Relaxed structures from a DFT study of RuH2(PF3)4 adsorbed on Ru/Si-terminated CsCl-type RuSi(110)

They can include metastable forms and reference structures, such as a clean host or a free molecule. Learned potentials proposed many of the starting structures, and made any amorphous part.

A slab (F12H2P4Ru57Si56), relaxed in rev-vdW-DF2 with the first 56 atoms held:
131
Lattice="14.3579 0 0 -4.786 11.8446 0 0 0 27.5" pbc="T T F"
Si 3.59 0 6
Si 10.768 0 6
Ru 1.196 0.846 6
Ru 8.375 0.846 6
Si 5.982 1.692 6
Si 13.161 1.692 6
Ru 3.59 2.538 6
Ru 10.768 2.538 6
Si 1.196 3.384 6
Si 8.375 3.384 6
Ru -1.196 4.23 6
Ru 5.982 4.23 6
Si 3.59 5.076 6
Si 10.768 5.076 6
Ru 1.196 5.922 6
Ru 8.375 5.922 6
Si -1.196 6.768 6
Si 5.982 6.768 6
Ru 3.59 7.614 6
Ru 10.768 7.614 6
Si 1.197 8.46 6
Si 8.375 8.46 6
Ru -1.196 9.306 6
Ru 5.982 9.306 6
Si -3.59 10.152 6
Si 3.59 10.152 6
Ru 1.197 10.999 6
Ru 8.375 10.999 6
Si 0 0 8.072
Si 7.179 0 8.072
Ru 4.786 0.846 8.072
Ru 11.965 0.846 8.072
Si 2.393 1.692 8.072
Si 9.572 1.692 8.072
Ru 0 2.538 8.072
Ru 7.179 2.538 8.072
Si 4.786 3.384 8.072
Si 11.965 3.384 8.072
Ru 2.393 4.23 8.072
Ru 9.572 4.23 8.072
Si 0 5.076 8.072
Si 7.179 5.076 8.072
Ru -2.393 5.922 8.072
Ru 4.786 5.922 8.072
Si 2.393 6.768 8.072
Si 9.572 6.768 8.072
Ru 0 7.614 8.072
Ru 7.179 7.614 8.072
Si -2.393 8.46 8.072
Si 4.786 8.46 8.072
Ru 2.393 9.306 8.072
Ru 9.572 9.306 8.072
Si 0 10.152 8.072
Si 7.179 10.152 8.072
Ru -2.393 10.999 8.072
Ru 4.786 10.999 8.072
Ru 1.204 0.843 10.081
Ru 8.383 0.842 10.079
Ru 3.598 2.539 10.088
Ru 10.773 2.545 10.082
Ru -1.187 4.238 10.083
Ru 5.943 4.281 10.148
Ru 1.207 5.932 10.085
Ru 8.365 5.912 10.085
Ru 3.629 7.564 10.148
Ru 10.759 7.607 10.083
Ru -1.201 9.299 10.082
Ru 5.974 9.306 10.088
Ru 1.189 11.003 10.079
Ru 8.368 11.001 10.081
Si 10.768 0.004 10.185
Si 5.984 1.679 10.183
Si 13.161 1.691 10.179
Si 1.194 3.379 10.166
Si 8.386 3.378 10.182
Si 3.587 5.074 10.227
Si 10.769 5.076 10.18
Si -1.197 6.768 10.18
Si 5.985 6.771 10.228
Si 1.185 8.467 10.182
Si 8.378 8.466 10.167
Si -3.59 10.153 10.18
Si 3.588 10.165 10.183
Si -1.196 11.84 10.185
Ru 4.783 0.838 12.128
Ru 11.963 0.858 12.12
Ru 0 2.527 12.112
Ru 7.183 2.526 12.106
Ru 2.364 4.21 12.117
Ru 9.582 4.23 12.122
Ru -2.393 5.923 12.118
Ru -0.01 7.613 12.123
Ru 7.209 7.633 12.117
Ru 2.388 9.319 12.107
Ru 9.572 9.318 12.112
Ru -2.391 10.986 12.12
Ru 4.789 11.006 12.128
Si 4.777 3.343 12.235
Si 7.214 5.068 12.219
Si 2.357 6.777 12.22
Si 4.795 8.502 12.235
Si 0 0 12.296
Si 7.179 0.001 12.309
Si 2.373 1.658 12.288
Si 9.572 1.698 12.296
Si 11.976 3.388 12.294
Si -0.033 5.059 12.283
Si 9.605 6.786 12.283
Si -2.404 8.457 12.294
Si -0.001 10.146 12.296
Si 7.198 10.186 12.29
Ru 4.785 5.923 12.363
H 5.151 4.986 13.992
H 4.422 6.861 13.995
F 2.221 3.741 15.123
F 7.341 8.105 15.14
F 8.146 5.849 15.275
F 1.421 5.999 15.283
Ru 4.783 5.92 15.459
P 2.668 5.138 15.687
P 6.899 6.702 15.691
F 6.886 3.535 16.434
F 2.707 8.351 16.371
F 4.626 2.773 16.494
P 5.437 4.119 16.642
P 4.121 7.714 16.65
F 4.981 9.036 16.59
F 2.265 4.886 17.19
F 7.305 6.938 17.196
F 5.458 4.18 18.218
F 4.001 7.611 18.219

A slab (F12H2P4Ru57Si56), relaxed in rev-vdW-DF2 with the first 56 atoms held:
131
Lattice="14.3579 0 0 -4.786 11.8446 0 0 0 27.5" pbc="T T F"
Si 3.59 0 6
Si 10.768 0 6
Ru 1.196 0.846 6
Ru 8.375 0.846 6
Si 5.982 1.692 6
Si 13.161 1.692 6
Ru 3.59 2.538 6
Ru 10.768 2.538 6
Si 1.196 3.384 6
Si 8.375 3.384 6
Ru -1.196 4.23 6
Ru 5.982 4.23 6
Si 3.59 5.076 6
Si 10.768 5.076 6
Ru 1.196 5.922 6
Ru 8.375 5.922 6
Si -1.196 6.768 6
Si 5.982 6.768 6
Ru 3.59 7.614 6
Ru 10.768 7.614 6
Si 1.197 8.46 6
Si 8.375 8.46 6
Ru -1.196 9.306 6
Ru 5.982 9.306 6
Si -3.59 10.152 6
Si 3.59 10.152 6
Ru 1.197 10.999 6
Ru 8.375 10.999 6
Si 0 0 8.072
Si 7.179 0 8.072
Ru 4.786 0.846 8.072
Ru 11.965 0.846 8.072
Si 2.393 1.692 8.072
Si 9.572 1.692 8.072
Ru 0 2.538 8.072
Ru 7.179 2.538 8.072
Si 4.786 3.384 8.072
Si 11.965 3.384 8.072
Ru 2.393 4.23 8.072
Ru 9.572 4.23 8.072
Si 0 5.076 8.072
Si 7.179 5.076 8.072
Ru -2.393 5.922 8.072
Ru 4.786 5.922 8.072
Si 2.393 6.768 8.072
Si 9.572 6.768 8.072
Ru 0 7.614 8.072
Ru 7.179 7.614 8.072
Si -2.393 8.46 8.072
Si 4.786 8.46 8.072
Ru 2.393 9.306 8.072
Ru 9.572 9.306 8.072
Si 0 10.152 8.072
Si 7.179 10.152 8.072
Ru -2.393 10.999 8.072
Ru 4.786 10.999 8.072
Ru 1.198 0.848 10.085
Ru 8.371 0.853 10.095
Ru 3.591 2.541 10.085
Ru 10.767 2.535 10.086
Ru -1.198 4.229 10.085
Ru 5.988 4.223 10.095
Ru 1.196 5.922 10.085
Ru 8.372 5.923 10.086
Ru 3.591 7.613 10.086
Ru 10.767 7.615 10.085
Ru -1.195 9.306 10.084
Ru 5.982 9.307 10.087
Ru 1.2 10.998 10.086
Ru 8.376 10.999 10.085
Si 3.589 -0.001 10.18
Si 5.984 1.693 10.193
Si 13.162 1.692 10.185
Si 1.196 3.384 10.184
Si 8.373 3.383 10.193
Si 3.587 5.077 10.186
Si 10.769 5.078 10.18
Si -1.197 6.768 10.185
Si 5.982 6.77 10.186
Si 1.196 8.459 10.185
Si 8.375 8.462 10.186
Si 3.59 10.149 10.185
Si -3.589 10.153 10.185
Si 5.985 11.843 10.185
Ru 4.777 0.842 12.12
Ru 11.97 0.845 12.124
Ru -0.001 2.539 12.123
Ru 2.387 4.229 12.123
Ru 9.578 4.235 12.119
Ru -2.394 5.924 12.122
Ru 4.787 5.922 12.123
Ru 0 7.612 12.124
Ru 7.178 7.617 12.125
Ru 2.391 9.3 12.123
Ru 9.573 9.31 12.124
Ru -2.391 10.997 12.121
Ru 4.785 10.999 12.122
Ru 7.181 2.536 12.156
Si 0.006 0.003 12.29
Si 2.384 1.688 12.291
Si 9.587 1.696 12.266
Si 4.778 3.383 12.261
Si 11.971 3.388 12.29
Si -0.005 5.076 12.29
Si 7.181 5.083 12.28
Si 2.392 6.764 12.29
Si 9.576 6.777 12.283
Si -2.392 8.46 12.29
Si 4.785 8.46 12.289
Si -0.004 10.147 12.294
Si 7.18 10.155 12.288
Si 2.382 11.834 12.26
H 7.22 2.506 14.928
F 9.208 4.725 15.402
F 4.312 3.24 15.524
F 4.487 0.87 15.594
F 4.496 11.774 15.6
F 10.464 2.728 15.701
F 2.226 11.05 15.652
P 5.068 2.13 16.333
P 9.215 3.455 16.323
P 7.949 0.242 16.382
Ru 7.271 2.391 16.6
H 6.783 3.964 16.568
F 4.13 2.109 17.598
F 9.921 4.099 17.574
F 3.468 11.225 17.671
P 7.27 2.421 18.86
F 6.359 1.399 19.642
F 8.616 2.158 19.636
F 6.831 3.732 19.612

A slab (F12H2P4Ru57Si56), relaxed in rev-vdW-DF2 with the first 56 atoms held:
131
Lattice="14.3579 0 0 -4.786 11.8446 0 0 0 27.5" pbc="T T F"
Si 3.59 0 6
Si 10.768 0 6
Ru 1.196 0.846 6
Ru 8.375 0.846 6
Si 5.982 1.692 6
Si 13.161 1.692 6
Ru 3.59 2.538 6
Ru 10.768 2.538 6
Si 1.196 3.384 6
Si 8.375 3.384 6
Ru -1.196 4.23 6
Ru 5.982 4.23 6
Si 3.59 5.076 6
Si 10.768 5.076 6
Ru 1.196 5.922 6
Ru 8.375 5.922 6
Si -1.196 6.768 6
Si 5.982 6.768 6
Ru 3.59 7.614 6
Ru 10.768 7.614 6
Si 1.197 8.46 6
Si 8.375 8.46 6
Ru -1.196 9.306 6
Ru 5.982 9.306 6
Si -3.59 10.152 6
Si 3.59 10.152 6
Ru 1.197 10.999 6
Ru 8.375 10.999 6
Si 0 0 8.072
Si 7.179 0 8.072
Ru 4.786 0.846 8.072
Ru 11.965 0.846 8.072
Si 2.393 1.692 8.072
Si 9.572 1.692 8.072
Ru 0 2.538 8.072
Ru 7.179 2.538 8.072
Si 4.786 3.384 8.072
Si 11.965 3.384 8.072
Ru 2.393 4.23 8.072
Ru 9.572 4.23 8.072
Si 0 5.076 8.072
Si 7.179 5.076 8.072
Ru -2.393 5.922 8.072
Ru 4.786 5.922 8.072
Si 2.393 6.768 8.072
Si 9.572 6.768 8.072
Ru 0 7.614 8.072
Ru 7.179 7.614 8.072
Si -2.393 8.46 8.072
Si 4.786 8.46 8.072
Ru 2.393 9.306 8.072
Ru 9.572 9.306 8.072
Si 0 10.152 8.072
Si 7.179 10.152 8.072
Ru -2.393 10.999 8.072
Ru 4.786 10.999 8.072
Ru 1.218 0.817 10.114
Ru 8.37 0.838 10.086
Ru 3.583 2.535 10.089
Ru 10.76 2.539 10.079
Ru -1.196 4.23 10.072
Ru 5.983 4.23 10.082
Ru 1.205 5.922 10.079
Ru 8.382 5.926 10.089
Ru 3.595 7.623 10.086
Ru 10.747 7.643 10.114
Ru -1.218 9.336 10.113
Ru 5.992 9.313 10.088
Ru 1.187 10.992 10.088
Ru 8.397 10.97 10.113
Si 3.604 0.011 10.214
Si 5.984 1.695 10.18
Si 13.154 1.701 10.172
Si 1.201 3.395 10.178
Si 8.373 3.383 10.187
Si 3.592 5.077 10.187
Si 10.764 5.065 10.178
Si -1.189 6.76 10.172
Si 5.981 6.765 10.18
Si 8.361 8.449 10.214
Si 1.207 8.462 10.178
Si -3.59 10.152 10.19
Si 3.59 10.153 10.187
Si 5.972 11.843 10.178
Ru 4.812 0.867 12.131
Ru 11.952 0.851 12.101
Ru 7.18 2.539 12.121
Ru -0.001 2.552 12.101
Ru 2.393 4.233 12.126
Ru 9.572 4.227 12.126
Ru 4.785 5.922 12.121
Ru 11.966 5.908 12.101
Ru 0.013 7.609 12.101
Ru 7.153 7.594 12.131
Ru 2.394 9.307 12.126
Ru 4.785 10.998 12.126
Si 14.337 0.029 12.183
Si -2.372 8.431 12.183
Ru 9.584 9.314 12.226
Ru -2.404 10.991 12.226
Si 7.194 0.005 12.304
Si 2.417 1.717 12.267
Si 9.562 1.689 12.293
Si 4.795 3.402 12.31
Si 11.963 3.379 12.287
Si 0.002 5.082 12.287
Si 7.17 5.059 12.31
Si 9.548 6.743 12.267
Si 2.403 6.771 12.293
Si 4.771 8.456 12.305
Si 7.152 10.137 12.264
Si 0.027 10.168 12.264
H 9.642 9.35 14.031
H -2.46 10.956 14.03
F 12.709 0.23 15.181
F 0.333 1.632 15.18
F -2.722 6.829 15.18
F -0.74 8.231 15.179
Ru -3.588 10.153 15.226
P 14.235 0.174 15.524
P -2.266 8.286 15.523
F 2.836 0.925 16.418
F 9.133 7.535 16.419
F 7.758 9.478 16.418
F -0.574 10.827 16.416
P 9.276 9.095 16.533
P -2.093 11.21 16.532
F 14.075 0.402 17.085
F -2.105 8.059 17.085
F 9.427 9.202 18.093
F -2.242 11.103 18.092
